Relaxed structures from a DFT study of Sb on Ga's site at the intrinsic stacking fault on (111) in GaAs (F-43m)

They can include metastable forms, forms that only their symmetry keeps from distorting, and reference structures, such as a clean host or a free molecule. Many lattices were held, and may come from another functional. Learned potentials proposed many of the starting structures, and made any amorphous part.

A periodic cell with the fault and a point defect at one site (96 As, 95 Ga and 1 Sb atoms), relaxed in r2SCAN:
192
Lattice="12.0318 -6.9465 0 0 13.8931 0 0 0 26.2312" pbc="T T T"
Ga 6.016 -3.474 0.005
Ga 8.02 -0.001 -0.002
Ga 6.016 3.473 0.005
Ga 0 6.947 0.005
Ga 4.01 6.946 -0.002
Ga 10.009 -3.383 0.053
Ga 4.098 -0.03 0.053
Ga 9.957 3.412 0.053
Ga 2.023 3.564 0.053
Ga 7.934 6.916 0.053
Ga 2.075 10.36 0.053
As -0.001 0 2.183
As 6.013 -3.472 2.456
As 10.042 -3.477 2.486
As 4 -0.012 2.486
As 8.021 0 2.453
As 1.99 3.47 2.486
As 6.019 3.475 2.456
As 10.021 3.488 2.486
As 0 6.943 2.456
As 4.01 6.947 2.453
As 8.032 6.935 2.486
As 2.01 10.435 2.486
Ga 1.905 -1.099 3.235
Ga 0 2.199 3.235
Ga 10.127 5.847 3.235
Ga 8.019 -4.63 3.265
Ga 6.016 -1.157 3.281
Ga 10.026 -1.158 3.281
Ga 4.013 2.317 3.265
Ga 8.022 2.315 3.281
Ga 2.006 5.789 3.281
Ga 6.016 5.789 3.281
Ga 0 9.259 3.265
Ga 4.01 9.262 3.281
As 8.025 -4.633 5.723
As 1.999 -1.154 5.702
As 6.018 -1.159 5.732
As 10.026 -1.154 5.732
As 0 2.309 5.701
As 4.007 2.314 5.723
As 8.018 2.315 5.732
As 2.005 5.792 5.732
As 6.013 5.788 5.732
As 10.032 5.793 5.702
As 0 9.267 5.723
As 4.013 9.261 5.732
Ga 10.036 -5.793 6.534
Ga 4 -2.309 6.53
Ga 8.023 -2.319 6.543
Ga 1.996 1.153 6.534
Ga 6.012 1.159 6.543
Ga 10.029 1.162 6.543
Ga 0 4.62 6.529
Ga 4.009 4.628 6.543
Ga 8.032 4.638 6.53
Ga 2.003 8.108 6.543
Ga 6.02 8.106 6.543
Ga 0 11.589 6.534
As 10.027 -5.788 8.989
As 4.007 -2.313 8.988
As 8.022 -2.316 8.995
As 2.004 1.158 8.99
As 6.014 1.159 8.996
As 10.027 1.16 8.995
As 0 4.629 8.987
As 4.01 4.631 8.996
As 8.024 4.634 8.988
As 2.004 8.107 8.996
As 6.017 8.106 8.995
As 0 11.58 8.99
Ga 6.013 -3.47 9.812
Ga 10.028 -3.475 9.813
Ga 0 0.001 9.813
Ga 4.008 0.002 9.813
Ga 8.021 0.001 9.813
Ga 2.004 3.472 9.813
Ga 6.019 3.476 9.813
Ga 10.028 3.477 9.813
Ga 0 6.945 9.812
Ga 4.011 6.948 9.813
Ga 8.024 6.948 9.813
Ga 2.004 10.424 9.813
As 6.014 -3.471 12.281
As 10.025 -3.473 12.28
As 0 0.002 12.281
As 4.01 0.003 12.28
As 8.021 0.002 12.281
As 2.006 3.473 12.28
As 6.017 3.475 12.281
As 10.028 3.475 12.28
As 0 6.946 12.28
As 4.01 6.948 12.281
As 8.022 6.95 12.28
As 2.003 10.421 12.28
Ga 10.027 -5.788 13.106
Ga 4.008 -2.313 13.1
Ga 8.02 -2.314 13.104
Ga 2.003 1.158 13.106
Ga 6.015 1.159 13.104
Ga 10.026 1.159 13.104
Ga -0.001 4.629 13.099
Ga 4.01 4.632 13.104
Ga 8.023 4.634 13.1
Ga 2.005 8.105 13.104
Ga 6.015 8.106 13.104
Ga -0.001 11.58 13.106
As 10.028 -5.788 15.574
As 4.006 -2.312 15.564
As 8.021 -2.314 15.572
As 2.004 1.158 15.575
As 6.016 1.159 15.572
As 10.027 1.159 15.572
As 0 4.627 15.564
As 4.011 4.632 15.572
As 8.026 4.635 15.564
As 2.005 8.105 15.572
As 6.016 8.106 15.572
As 0 11.58 15.575
Ga 6.009 -3.468 16.38
Ga 10.028 -3.472 16.389
Ga 0 0.001 16.399
Ga 4.01 0.001 16.39
Ga 8.022 0.002 16.391
Ga 2.005 3.474 16.389
Ga 6.023 3.479 16.38
Ga 10.027 3.476 16.39
Ga 0.001 6.94 16.379
Ga 4.011 6.948 16.391
Ga 8.023 6.947 16.389
Ga 2.006 10.422 16.39
As 5.999 -3.463 18.83
As 10.026 -3.474 18.845
As 4.009 0.002 18.845
As 8.021 0.001 18.847
As 2.006 3.472 18.845
As 6.032 3.484 18.831
As 10.028 3.474 18.845
As 0 6.928 18.83
As 4.011 6.947 18.847
As 8.022 6.948 18.845
As 2.003 10.421 18.845
As 0 0.001 18.858
Ga 8.001 -4.619 19.628
Ga 4.03 2.328 19.628
Ga 0 9.24 19.628
Ga 2.007 -1.158 19.674
Ga 6.014 -1.153 19.664
Ga 10.024 -1.161 19.663
Ga 0 2.318 19.674
Ga 8.026 2.316 19.664
Ga 2.008 5.786 19.663
Ga 6.018 5.793 19.664
Ga 10.025 5.789 19.674
Ga 4.006 9.263 19.664
As 7.969 -4.601 22.073
As 2.004 -1.157 22.137
As 6.011 -1.15 22.123
As 10.023 -1.165 22.123
As 0 2.315 22.137
As 4.062 2.345 22.074
As 8.029 2.316 22.123
As 2.009 5.781 22.123
As 6.021 5.796 22.123
As 10.027 5.789 22.137
As 0 9.202 22.073
As 4.002 9.263 22.123
Ga 9.955 -5.747 22.902
Ga 4.011 -2.315 22.94
Ga 8.012 -2.307 22.94
Ga 10.024 1.146 22.94
Ga 2.076 1.199 22.903
Ga 6.027 1.162 22.94
Ga 0 4.631 22.94
Ga 4.02 4.639 22.94
Ga 8.022 4.631 22.94
Ga 2.008 8.093 22.94
Ga 6.004 8.108 22.94
Ga 0 11.495 22.903
Sb 0 0 25.048
As 9.787 -5.651 25.388
As 4.016 -2.318 25.402
As 8.001 -2.299 25.399
As 10.021 1.132 25.399
As 6.04 1.167 25.399
As 2.244 1.295 25.388
As 0 4.637 25.402
As 4.03 4.647 25.399
As 8.016 4.628 25.402
As 2.009 8.079 25.399
As 5.991 8.113 25.399
As 0 11.301 25.388

A periodic cell with the fault and a point defect at one site (96 As, 95 Ga and 1 Sb atoms), relaxed in r2SCAN:
192
Lattice="12.0318 -6.9465 0 0 13.8931 0 0 0 26.2312" pbc="T T T"
Sb 0 13.891 0.019
As 6.016 -3.472 2.439
As 10.028 -3.475 2.44
As 4.011 0 2.44
As 8.023 0 2.442
As 2.008 3.471 2.44
As 6.02 3.474 2.439
As 10.031 3.474 2.44
As 0.003 6.943 2.439
As 4.013 6.946 2.442
As 8.026 6.947 2.44
As 2.006 10.42 2.44
As 0.004 0 2.789
Ga 8.02 -4.63 3.261
Ga 2.05 -1.182 3.334
Ga 6.019 -1.157 3.262
Ga 10.028 -1.158 3.262
Ga 4.016 2.317 3.261
Ga 8.024 2.315 3.261
Ga 0.002 2.364 3.334
Ga 2.009 5.788 3.262
Ga 6.018 5.789 3.262
Ga 9.988 5.765 3.334
Ga 0.002 9.258 3.261
Ga 4.013 9.261 3.261
As 8.024 -4.632 5.716
As 6.02 -1.162 5.719
As 10.031 -1.155 5.718
As 4.013 2.315 5.716
As 8.02 2.315 5.718
As 2.006 5.791 5.719
As 6.017 5.785 5.718
As 0.003 9.262 5.716
As 4.017 9.262 5.718
As 2.038 -1.176 5.772
As 0.002 2.35 5.771
As 10 5.771 5.771
Ga 10.027 -5.788 6.541
Ga 8.027 -2.315 6.533
Ga 2.01 1.159 6.541
Ga 6.018 1.154 6.532
Ga 10.027 1.159 6.533
Ga 4.011 4.632 6.532
Ga 2.011 8.106 6.532
Ga 6.019 8.1 6.532
Ga 0.003 11.575 6.541
Ga 4.036 -2.329 6.573
Ga 8.002 4.618 6.572
Ga 0.003 4.657 6.572
As 10.027 -5.788 8.993
As 4.026 -2.323 9.016
As 8.024 -2.316 8.987
As 2.009 1.158 8.993
As 6.017 1.156 8.987
As 10.028 1.158 8.987
As 0.002 4.645 9.016
As 4.012 4.63 8.987
As 8.011 4.623 9.015
As 2.008 8.105 8.987
As 6.019 8.103 8.987
As 0.002 11.575 8.993
Ga 6.029 -3.48 9.824
Ga 10.028 -3.471 9.814
Ga 0.002 0 9.811
Ga 4.015 0 9.814
Ga 8.023 0 9.809
Ga 2.009 3.475 9.814
Ga 6.008 3.467 9.824
Ga 10.028 3.471 9.814
Ga 4.013 6.946 9.809
Ga 8.021 6.946 9.814
Ga 0.002 6.958 9.824
Ga 2.009 10.417 9.814
As 6.023 -3.477 12.285
As 10.026 -3.475 12.278
As 0.001 -0.001 12.276
As 4.012 0.001 12.277
As 8.023 -0.001 12.275
As 2.008 3.472 12.277
As 6.012 3.469 12.285
As 10.029 3.471 12.277
As 4.012 6.946 12.275
As 8.022 6.948 12.277
As 0.001 6.952 12.285
As 2.005 10.418 12.278
Ga 10.028 -5.79 13.102
Ga 4.012 -2.316 13.092
Ga 8.024 -2.315 13.104
Ga 2.006 1.157 13.101
Ga 6.018 1.154 13.104
Ga 10.025 1.158 13.104
Ga 0.001 4.63 13.093
Ga 4.01 4.632 13.104
Ga 8.022 4.63 13.093
Ga 2.009 8.104 13.104
Ga 6.016 8.1 13.104
Ga 0.001 11.577 13.101
As 10.028 -5.789 15.566
As 4.008 -2.313 15.554
As 8.023 -2.314 15.568
As 2.007 1.157 15.566
As 6.019 1.157 15.568
As 10.027 1.156 15.568
As 0.002 4.625 15.555
As 4.013 4.632 15.568
As 8.028 4.633 15.555
As 2.008 8.103 15.567
As 6.016 8.104 15.567
As 0.002 11.577 15.566
Ga 6.01 -3.469 16.372
Ga 10.03 -3.473 16.381
Ga 0.002 0 16.384
Ga 4.013 -0.001 16.38
Ga 8.023 0 16.388
Ga 2.007 3.474 16.38
Ga 6.026 3.478 16.372
Ga 10.028 3.473 16.38
Ga 0.002 6.937 16.372
Ga 4.013 6.946 16.387
Ga 8.023 6.945 16.381
Ga 2.009 10.42 16.38
As 6.001 -3.464 18.82
As 10.026 -3.474 18.832
As 0.002 -0.001 18.838
As 4.013 0.002 18.832
As 8.023 -0.001 18.841
As 2.01 3.472 18.832
As 6.034 3.482 18.821
As 10.03 3.471 18.832
As 0.002 6.927 18.82
As 4.012 6.946 18.841
As 8.022 6.948 18.832
As 2.006 10.417 18.831
Ga 8.003 -4.62 19.622
Ga 2.01 -1.16 19.647
Ga 0.002 2.318 19.647
Ga 4.032 2.326 19.623
Ga 10.026 5.787 19.647
Ga 0.002 9.239 19.622
Ga 6.015 -1.156 19.653
Ga 10.028 -1.162 19.653
Ga 8.027 2.316 19.653
Ga 2.008 5.784 19.653
Ga 6.021 5.791 19.653
Ga 4.009 9.263 19.653
As 7.995 -4.615 22.068
As 2.012 -1.161 22.104
As 6.016 -1.155 22.11
As 10.026 -1.161 22.11
As 0.002 2.321 22.104
As 4.04 2.331 22.069
As 8.026 2.315 22.111
As 2.008 5.785 22.11
As 6.019 5.791 22.111
As 10.023 5.785 22.104
As 0.002 9.229 22.068
As 4.009 9.261 22.11
Ga 9.996 -5.77 22.857
Ga 4.016 -2.318 22.93
Ga 8.02 -2.315 22.928
Ga 2.039 1.175 22.857
Ga 6.02 1.159 22.929
Ga 10.029 1.154 22.929
Ga 0.002 4.635 22.93
Ga 4.015 4.632 22.929
Ga 8.019 4.629 22.931
Ga 2.007 8.1 22.928
Ga 6.015 8.106 22.929
Ga 0.002 11.54 22.856
As 9.817 -5.666 25.281
As 2.214 1.277 25.282
As 0.003 11.333 25.281
As 4.011 -2.315 25.389
As 7.999 -2.295 25.387
As 10.022 1.126 25.387
As 6.047 1.167 25.388
As 0.002 4.629 25.389
As 8.025 4.631 25.389
As 4.035 4.651 25.387
As 2.014 8.072 25.387
As 5.987 8.113 25.388
Ga 6.016 -3.473 26.214
Ga 10.002 -3.422 26.212
Ga 4.069 -0.003 26.212
Ga 8.022 -0.001 26.214
Ga 9.998 3.424 26.212
Ga 2.034 3.523 26.212
Ga 6.02 3.474 26.214
Ga 0.002 6.944 26.214
Ga 4.012 6.945 26.214
Ga 7.966 6.944 26.212
Ga 2.038 10.37 26.212
